Relaxed surfaces of RaTe (Pm-3m)

Miller indices refer to the conventional cell with roughly a = 4.3 Å. A slab's termination, or an adsorbate's site, needn't be the most stable one. Unless it was free, the lattice is the bulk crystal's, which may come from another functional.

A (211) slab (9 Ra and 9 Te atoms), relaxed in r2SCAN+rVV10:
18
Lattice="6.0959 0 0 0 7.4659 0 0 0 29.9978" pbc="T T F"
Te 0 4.036 7.943
Ra 0 0.291 8.115
Te 3.048 1.07 9.649
Ra 3.048 4.737 9.638
Ra 0 2.558 11.549
Te 0 6.276 11.518
Te 3.048 3.706 13.211
Ra 3.048 7.432 13.196
Te 0 1.244 14.999
Ra 0 4.977 14.999
Ra 3.048 2.523 16.802
Te 3.048 6.249 16.787
Ra 0 7.397 18.449
Te 0 3.679 18.48
Te 3.048 1.418 20.349
Ra 3.048 5.217 20.359
Ra 0 2.197 21.883
Te 0 5.919 22.055

A (211) slab (18 Ra and 18 Te atoms), relaxed in r2SCAN+rVV10 with the first 16 atoms held:
36
Lattice="7.4659 0 0 0 12.1918 0 0 0 31.7576" pbc="T T F"
Ra 0 3.048 13.239
Te 3.733 3.048 13.239
Ra 0 9.144 13.239
Te 3.733 9.144 13.239
Te 1.244 0 14.999
Ra 4.977 0 14.999
Te 1.244 6.096 14.999
Ra 4.977 6.096 14.999
Ra 2.489 3.048 16.759
Te 6.222 3.048 16.759
Ra 2.489 9.144 16.759
Te 6.222 9.144 16.759
Ra 0 0 18.518
Te 3.733 0 18.518
Ra 0 6.096 18.518
Te 3.733 6.096 18.518
Te 4.783 -0.001 7.554
Ra 1.098 -0.001 7.676
Te 1.48 2.902 9.627
Te 1.483 9.289 9.631
Ra 5.212 2.801 9.687
Ra 5.212 9.391 9.687
Te 6.063 6.096 11.312
Ra 2.304 6.093 11.36
Te 6.269 -0.001 11.604
Ra 2.51 0.002 11.658
Ra 4.955 3.046 20.1
Te 1.197 3.048 20.154
Te 1.403 9.143 20.445
Ra 5.162 9.147 20.398
Te 5.986 0.146 22.13
Ra 2.254 0.247 22.07
Ra 2.254 5.849 22.071
Te 5.983 5.95 22.127
Ra 6.368 3.049 24.082
Te 2.683 3.049 24.204

A (321) slab (14 Ra and 14 Te atoms), relaxed in r2SCAN+rVV10:
28
Lattice="7.4659 0 0 2.4886 9.3116 0 0 0 30.8962" pbc="T T F"
Te 6.695 9.304 7.884
Ra 2.977 9.264 8.046
Te 3.789 6.014 9.093
Ra 7.496 6.105 9.203
Ra 4.72 2.64 10.15
Te 1.042 2.676 10.169
Ra 5.036 8.591 11.524
Te 8.777 8.614 11.474
Ra 2.488 5.33 12.551
Te 6.216 5.329 12.565
Te 3.715 1.999 13.679
Ra 7.431 2.005 13.662
Te 3.755 7.988 14.91
Ra 7.504 7.965 14.909
Te 8.689 4.649 15.987
Ra 4.94 4.672 15.988
Ra 2.524 1.321 17.234
Te 6.24 1.326 17.217
Ra 2.489 7.307 18.345
Te 6.228 7.308 18.332
Te 3.666 4.023 19.422
Ra 7.408 4.046 19.372
Te 1.447 0.65 20.727
Ra 5.234 0.686 20.747
Ra 4.948 6.533 21.693
Te 8.654 6.624 21.803
Ra 2.001 3.373 22.85
Te 5.748 3.333 23.013

A (221) slab (22 Ra and 22 Te atoms), relaxed in r2SCAN+rVV10:
44
Lattice="9.6384 0 0 -3.8554 11.5661 0 0 0 31.7249" pbc="T T F"
Ra 0.067 0.001 8.278
Te 0.872 3.335 8.622
Te -1.122 9.413 8.667
Ra 1.484 6.862 9.287
Ra 3.846 1.309 9.509
Te 2.953 10.584 9.866
Te 4.745 4.798 10.069
Ra 5.878 8.087 10.822
Ra 7.74 2.886 10.862
Te 0.981 0.344 11.641
Te -0.917 6.132 11.713
Ra -0.011 9.646 12.24
Ra 1.965 3.856 12.294
Te 4.855 1.579 12.945
Te 2.874 7.418 12.896
Ra 3.88 10.922 13.551
Ra 5.75 5.134 13.776
Te 8.663 2.893 14.421
Te 6.73 8.665 14.425
Ra 1.926 0.584 15.191
Ra -0.012 6.479 15.186
Te 2.892 4.177 15.862
Te 0.964 9.96 15.862
Ra 5.795 1.875 16.538
Ra 3.857 7.769 16.534
Te 6.758 5.46 17.304
Te 4.836 11.254 17.299
Ra 0.033 3.219 17.949
Ra -1.952 8.998 18.174
Te 2.909 0.935 18.828
Te 0.928 6.774 18.78
Ra 3.818 4.498 19.431
Ra 1.938 10.274 19.485
Te 6.7 2.221 20.012
Te 4.802 8.009 20.084
Ra 9.544 0.266 20.903
Ra 7.681 5.468 20.863
Te 1.039 3.555 21.656
Te -1.025 9.335 21.859
Ra 1.937 7.045 22.216
Ra 4.299 1.492 22.438
Te 4.911 5.018 23.103
Te 3.05 10.506 23.058
Ra 5.716 8.352 23.447

A (111) slab (12 Ra and 12 Te atoms), relaxed in r2SCAN+rVV10:
24
Lattice="6.0959 0 0 0 10.5584 0 0 0 30.8518" pbc="T T F"
Te 0 0.062 8.021
Ra 3.048 9.261 8.944
Ra 0 3.272 9.262
Te 0 6.818 10.288
Te 3.048 2.016 10.479
Ra 0 10.452 11.643
Ra 3.048 5.384 11.812
Te 3.048 8.869 12.803
Te 0 3.457 13.02
Ra 3.048 1.782 14.153
Ra 0 7.006 14.165
Te 3.048 5.391 15.423
Te 0 10.446 15.429
Ra 0 3.497 16.699
Ra 3.048 8.832 16.687
Te 3.048 1.822 17.832
Te 0 6.969 18.049
Ra 0 10.454 19.04
Ra 3.048 5.385 19.209
Te 0 3.263 20.373
Te 3.048 9.02 20.564
Ra 3.048 2.007 21.59
Ra 0 6.577 21.907
Te 3.048 5.217 22.831

A (110) slab (5 Ra and 5 Te atoms), relaxed in r2SCAN+rVV10:
10
Lattice="4.3104 0 0 0 6.0959 0 0 0 28.1118" pbc="T T F"
Te 2.155 3.048 7.956
Ra 0 0 8.07
Te 2.155 0 11.002
Ra 0 3.048 10.972
Ra 0 0 14.056
Te 2.155 3.048 14.056
Te 2.155 0 17.109
Ra 0 3.048 17.139
Ra 0 0 20.042
Te 2.155 3.048 20.156

A (100) slab (8 Ra and 8 Te atoms), relaxed in r2SCAN+rVV10:
16
Lattice="6.0959 0 0 0 6.0959 0 0 0 33.1618" pbc="T T F"
Te 3.048 0 8.291
Ra 0 0 10.04
Ra 3.048 3.048 10.04
Te 0 3.048 11.91
Te 3.048 0 12.514
Ra 0 0 14.411
Ra 3.048 3.048 14.411
Te 0 3.048 16.363
Te 3.048 0 16.798
Ra 0 0 18.751
Ra 3.048 3.048 18.751
Te 0 3.048 20.648
Te 3.048 0 21.252
Ra 0 0 23.122
Ra 3.048 3.048 23.122
Te 0 3.048 24.871

A (321) slab (28 Ra and 28 Te atoms), relaxed in r2SCAN+rVV10 with the first 28 atoms held:
56
Lattice="7.4659 0 0 -2.4886 18.6232 0 0 0 32.0482" pbc="T T F"
Ra 2.489 5.321 12.568
Te 6.222 5.321 12.568
Te 1.244 14.633 12.568
Ra 4.977 14.633 12.568
Ra 0 1.995 13.72
Te 3.733 1.995 13.72
Te -1.244 11.307 13.72
Ra 2.489 11.307 13.72
Ra 0 7.981 14.872
Te 3.733 7.981 14.872
Te -1.244 17.293 14.872
Ra 2.489 17.293 14.872
Te 1.244 4.656 16.024
Ra 4.977 4.656 16.024
Ra 0 13.967 16.024
Te 3.733 13.967 16.024
Ra 2.489 1.33 17.176
Te 6.222 1.33 17.176
Te 1.244 10.642 17.176
Ra 4.977 10.642 17.176
Ra 2.489 7.316 18.328
Te 6.222 7.316 18.328
Te 1.244 16.628 18.328
Ra 4.977 16.628 18.328
Ra 0 3.991 19.48
Te 3.733 3.991 19.48
Te -1.244 13.302 19.48
Ra 2.489 13.302 19.48
Te 1.792 18.616 7.874
Ra -1.92 18.573 8.007
Te 3.996 5.984 9.096
Te -1.095 15.327 9.084
Ra 0.242 5.958 9.249
Ra 2.633 15.405 9.186
Te 1.112 2.65 10.184
Ra 4.792 2.644 10.179
Te 3.701 12.005 10.264
Ra -0.044 12.056 10.373
Te 0.975 8.674 11.324
Ra 4.654 8.654 11.33
Ra 0.088 17.904 11.492
Te 3.833 17.926 11.47
Te 1.144 0.697 20.578
Ra 4.889 0.719 20.556
Te 4.003 9.949 20.724
Ra 0.323 9.969 20.718
Ra 5.021 6.567 21.675
Te 1.277 6.618 21.784
Ra 0.185 15.979 21.87
Te 3.866 15.973 21.865
Ra 4.735 12.666 22.799
Ra 2.344 3.218 22.862
Te 6.072 3.297 22.965
Te 0.981 12.64 22.953
Ra 6.897 0.05 24.041
Te 3.185 0.007 24.174

A (221) slab (22 Ra and 22 Te atoms), relaxed in r2SCAN+rVV10:
44
Lattice="6.0959 0 0 0 18.2876 0 0 0 31.7249" pbc="T T F"
Te 0 0.969 7.933
Ra 3.048 2.515 8.51
Ra 0 12.289 8.963
Te 3.048 13.91 9.245
Te 0 5.099 9.36
Ra 0 16.519 9.907
Ra 3.048 6.87 10.087
Te 0 9.278 10.636
Te 3.048 18.221 10.949
Ra 0 2.09 11.452
Ra 3.048 11.197 11.802
Te 3.048 4.037 12.235
Te 0 13.243 12.328
Ra 0 6.045 12.915
Ra 3.048 15.298 12.934
Te 3.048 8.099 13.622
Te 0 17.269 13.707
Ra 3.048 1.001 14.422
Ra 0 10.151 14.441
Te 0 3.093 15.148
Te 3.048 12.145 15.21
Ra 3.048 5.013 15.842
Ra 0 14.29 15.883
Te 0 7.158 16.515
Te 3.048 16.211 16.577
Ra 0 0.015 17.303
Ra 3.048 9.153 17.284
Te 3.048 2.035 18.018
Te 0 11.204 18.103
Ra 0 4.006 18.791
Ra 3.048 13.259 18.81
Te 3.048 6.061 19.397
Te 0 15.267 19.49
Ra 0 8.106 19.923
Ra 3.048 17.213 20.273
Te 0 1.082 20.776
Te 3.048 10.026 21.089
Ra 0 12.434 21.638
Ra 3.048 2.785 21.818
Te 3.048 14.205 22.365
Te 0 5.394 22.48
Ra 3.048 7.014 22.762
Ra 0 16.789 23.215
Te 3.048 0.047 23.792

A (111) slab (12 Ra and 12 Te atoms), relaxed in r2SCAN+rVV10 with the first 10 atoms held:
24
Lattice="6.0959 0 0 0 10.5584 0 0 0 30.8518" pbc="T T F"
Ra 0 3.519 12.937
Ra 3.048 8.799 12.937
Te 3.048 1.76 14.182
Te 0 7.039 14.182
Ra 0 0 15.426
Ra 3.048 5.279 15.426
Te 0 3.519 16.67
Te 3.048 8.799 16.67
Ra 3.048 1.76 17.915
Ra 0 7.039 17.915
Ra 0 0.046 8.279
Te 3.048 9.028 8.952
Te 0 3.364 9.139
Ra 0 6.763 10.309
Ra 3.048 2.02 10.551
Te 0 10.487 11.726
Te 3.048 5.364 11.753
Te 3.048 5.35 19.126
Te 0 10.474 19.099
Ra 0 3.259 20.301
Ra 3.048 9.075 20.543
Te 3.048 1.915 21.713
Te 0 6.809 21.9
Ra 3.048 5.233 22.573

A (110) slab (7 Ra and 7 Te atoms), relaxed in r2SCAN+rVV10 with the first 6 atoms held:
14
Lattice="4.3104 0 0 0 6.0959 0 0 0 34.2076" pbc="T T F"
Ra 0 0 14.056
Te 2.155 3.048 14.056
Te 2.155 0 17.104
Ra 0 3.048 17.104
Ra 0 0 20.152
Te 2.155 3.048 20.152
Te 2.155 3.048 7.956
Ra 0 0 8.07
Te 2.155 0 11.002
Ra 0 3.048 10.972
Te 2.155 0 23.205
Ra 0 3.048 23.235
Ra 0 0 26.138
Te 2.155 3.048 26.252

A (321) slab (19 Ra and 19 Te atoms), relaxed in r2SCAN+rVV10 with the first 10 atoms held:
38
Lattice="7.4659 0 0 2.4886 9.3116 0 0 0 36.6562" pbc="T T F"
Te 1.244 4.656 16.024
Ra 4.977 4.656 16.024
Ra 2.489 1.33 17.176
Te 6.222 1.33 17.176
Ra 2.489 7.316 18.328
Te 6.222 7.316 18.328
Te 3.733 3.991 19.48
Ra 7.466 3.991 19.48
Te 1.244 0.665 20.632
Ra 4.977 0.665 20.632
Te 6.698 9.307 7.888
Ra 2.981 9.263 8.052
Te 3.791 6.011 9.106
Ra 7.498 6.103 9.214
Ra 4.723 2.641 10.151
Te 1.045 2.676 10.165
Ra 5.039 8.593 11.527
Te 8.78 8.615 11.475
Ra 2.495 5.328 12.566
Te 6.223 5.325 12.581
Te 3.701 2.006 13.669
Ra 7.419 2.006 13.652
Te 3.758 7.983 14.904
Ra 7.504 7.972 14.908
Ra 4.939 6.66 21.748
Te 8.685 6.65 21.752
Ra 2.535 3.315 23.004
Te 6.253 3.315 22.987
Te 6.22 9.307 24.076
Ra 9.948 9.305 24.091
Ra 7.405 6.04 25.13
Te 3.663 6.018 25.181
Te 1.444 2.645 26.491
Ra 5.232 2.68 26.505
Ra 4.945 8.529 27.443
Te 8.652 8.622 27.55
Ra 1.996 5.37 28.604
Te 5.745 5.326 28.768

A (211) slab (24 Ra and 24 Te atoms), relaxed in r2SCAN+rVV10 with the first 12 atoms held:
48
Lattice="7.4659 0 0 0 12.1918 0 0 0 37.0368" pbc="T T F"
Ra 2.489 3.048 16.759
Te 6.222 3.048 16.759
Ra 2.489 9.144 16.759
Te 6.222 9.144 16.759
Ra 0 0 18.518
Te 3.733 0 18.518
Ra 0 6.096 18.518
Te 3.733 6.096 18.518
Te 1.244 3.048 20.278
Ra 4.977 3.048 20.278
Te 1.244 9.144 20.278
Ra 4.977 9.144 20.278
Te 4.823 0 7.552
Ra 1.141 0 7.668
Te 1.485 2.89 9.625
Te 1.486 9.301 9.625
Ra 5.218 2.783 9.697
Ra 5.219 9.408 9.697
Ra 2.257 6.095 11.271
Te 6.028 6.096 11.263
Ra 2.497 0 11.717
Te 6.261 0 11.656
Te 3.727 3.066 13.241
Te 3.727 9.126 13.242
Ra 7.451 3.078 13.258
Ra 7.451 9.113 13.258
Te 1.186 6.096 14.909
Ra 4.9 6.096 14.892
Te 1.257 0 15.071
Ra 5 0 15.064
Ra 2.466 6.096 21.972
Te 6.209 6.096 21.966
Ra 2.566 0 22.145
Te 6.28 0 22.128
Ra 0.015 3.017 23.778
Te 3.739 3.03 23.795
Ra 0.015 9.175 23.778
Te 3.739 9.161 23.795
Ra 4.969 6.096 25.32
Te 1.205 6.096 25.381
Te 1.437 0 25.774
Ra 5.209 0 25.766
Ra 2.247 3.313 27.34
Ra 2.247 8.879 27.34
Te 5.98 3.206 27.412
Te 5.98 8.986 27.412
Ra 6.325 6.096 29.369
Te 2.643 6.096 29.485

A (211) slab (12 Ra and 12 Te atoms), relaxed in r2SCAN+rVV10 with the first 8 atoms held:
24
Lattice="6.0959 0 0 0 7.4659 0 0 0 35.277" pbc="T T F"
Te 0 1.244 14.999
Ra 0 4.977 14.999
Ra 3.048 2.489 16.759
Te 3.048 6.222 16.759
Ra 0 0 18.518
Te 0 3.733 18.518
Te 3.048 1.244 20.278
Ra 3.048 4.977 20.278
Te 0 4.02 7.936
Ra 0 0.274 8.105
Te 3.048 1.054 9.637
Ra 3.048 4.721 9.625
Ra 0 2.543 11.536
Te 0 6.265 11.516
Te 3.048 3.675 13.192
Ra 3.048 7.402 13.182
Ra 0 2.553 22.095
Te 0 6.279 22.085
Ra 3.048 7.411 23.741
Te 3.048 3.69 23.761
Te 0 1.434 25.64
Ra 0 5.234 25.652
Ra 3.048 2.215 27.172
Te 3.048 5.935 27.341

A (321) slab (38 Ra and 38 Te atoms), relaxed in r2SCAN+rVV10 with the first 24 atoms held:
76
Lattice="7.4659 0 0 -2.4886 18.6232 0 0 0 37.8083" pbc="T T F"
Te 1.244 4.656 16.024
Ra 4.977 4.656 16.024
Ra 0 13.967 16.024
Te 3.733 13.967 16.024
Ra 2.489 1.33 17.176
Te 6.222 1.33 17.176
Te 1.244 10.642 17.176
Ra 4.977 10.642 17.176
Ra 2.489 7.316 18.328
Te 6.222 7.316 18.328
Te 1.244 16.628 18.328
Ra 4.977 16.628 18.328
Ra 0 3.991 19.48
Te 3.733 3.991 19.48
Te -1.244 13.302 19.48
Ra 2.489 13.302 19.48
Te 1.244 0.665 20.632
Ra 4.977 0.665 20.632
Ra 0 9.977 20.632
Te 3.733 9.977 20.632
Te 1.244 6.651 21.784
Ra 4.977 6.651 21.784
Ra 0 15.963 21.784
Te 3.733 15.963 21.784
Te 4.731 0.032 7.483
Ra -1.441 18.619 7.583
Te -0.988 15.486 9.047
Te 4.038 5.895 9.133
Ra 2.755 15.574 9.135
Ra 0.266 5.878 9.303
Ra 4.918 2.451 10.039
Te 1.213 2.478 10.063
Te 3.723 12.106 10.214
Ra -0.012 12.149 10.346
Te 0.907 8.736 11.201
Ra 4.582 8.734 11.194
Ra -0.062 17.88 11.623
Te 3.696 17.912 11.58
Ra 2.682 5.193 12.556
Te 6.375 5.212 12.561
Te 1.217 14.626 12.602
Ra 4.923 14.607 12.613
Ra -0.045 2.004 13.694
Te 3.706 1.99 13.69
Te -1.274 11.321 13.716
Ra 2.463 11.326 13.723
Ra -0.057 7.958 14.687
Te 3.681 7.966 14.713
Te -1.231 17.284 14.941
Ra 2.506 17.287 14.943
Ra 2.471 3.332 22.865
Te 6.208 3.335 22.867
Te 1.296 12.653 23.096
Ra 5.034 12.661 23.121
Te 3.76 0.006 24.119
Te -1.214 9.298 24.093
Ra 2.514 9.292 24.085
Ra -2.444 18.615 24.114
Ra 0.054 6.011 25.195
Te 3.76 5.993 25.206
Te -1.398 15.407 25.247
Ra 2.295 15.426 25.253
Te 1.281 2.707 26.228
Ra 5.039 2.738 26.185
Ra 0.395 11.885 26.614
Te 4.07 11.882 26.607
Ra 4.989 8.47 27.462
Te 1.254 8.512 27.594
Te 3.764 18.14 27.745
Ra 0.059 18.167 27.769
Ra 4.711 14.74 28.506
Ra 2.223 5.044 28.673
Te 0.939 14.723 28.675
Te 5.966 5.132 28.762
Ra 6.418 1.999 30.225
Te 2.735 1.963 30.325

A (221) slab (30 Ra and 30 Te atoms), relaxed in r2SCAN+rVV10 with the first 18 atoms held:
60
Lattice="9.6384 0 0 -3.8554 11.5661 0 0 0 37.4722" pbc="T T F"
Te 2.892 4.177 15.862
Te 0.964 9.96 15.862
Ra 5.783 1.928 16.581
Ra 3.855 7.711 16.581
Te 6.747 5.462 17.299
Te 4.819 11.245 17.299
Ra 0 3.213 18.018
Ra -1.928 8.996 18.018
Te 2.892 0.964 18.736
Te 0.964 6.747 18.736
Ra 3.855 4.498 19.455
Ra 1.928 10.281 19.455
Te 6.747 2.249 20.173
Te 4.819 8.032 20.173
Ra 0 0 20.891
Ra -1.928 5.783 20.891
Te 0.964 3.534 21.61
Te -0.964 9.317 21.61
Ra 0.059 0.003 8.274
Te 0.869 3.334 8.624
Te -1.129 9.414 8.669
Ra 1.48 6.864 9.28
Ra 3.842 1.306 9.516
Te 2.948 10.585 9.877
Te 4.74 4.796 10.065
Ra 5.871 8.09 10.817
Ra 7.737 2.879 10.868
Te 0.971 0.344 11.638
Te -0.922 6.128 11.702
Ra -0.014 9.644 12.243
Ra 1.963 3.858 12.286
Te 2.873 7.416 12.901
Te 4.853 1.581 12.959
Ra 3.868 10.914 13.582
Ra 5.742 5.137 13.761
Te 8.653 2.898 14.439
Te 6.728 8.659 14.415
Ra 1.911 0.624 15.164
Ra 0.011 6.443 15.167
Ra 3.872 1.304 22.308
Ra 1.917 7.051 22.305
Te 2.913 10.596 23.033
Te 4.838 4.835 23.058
Ra 5.824 8.357 23.711
Ra 7.698 2.58 23.89
Te 0.93 0.347 24.513
Te -0.945 6.078 24.571
Ra 1.942 3.85 25.229
Ra -0.035 9.636 25.186
Te 4.812 1.584 25.834
Te 2.849 7.366 25.77
Ra 3.829 10.615 26.604
Ra 5.695 5.404 26.655
Te -2.813 8.698 27.407
Te 8.619 2.909 27.596
Ra 1.941 0.622 27.956
Ra 0.448 6.63 28.192
Te 3.057 4.08 28.803
Te 1.059 10.16 28.849
Ra 5.724 1.925 29.198
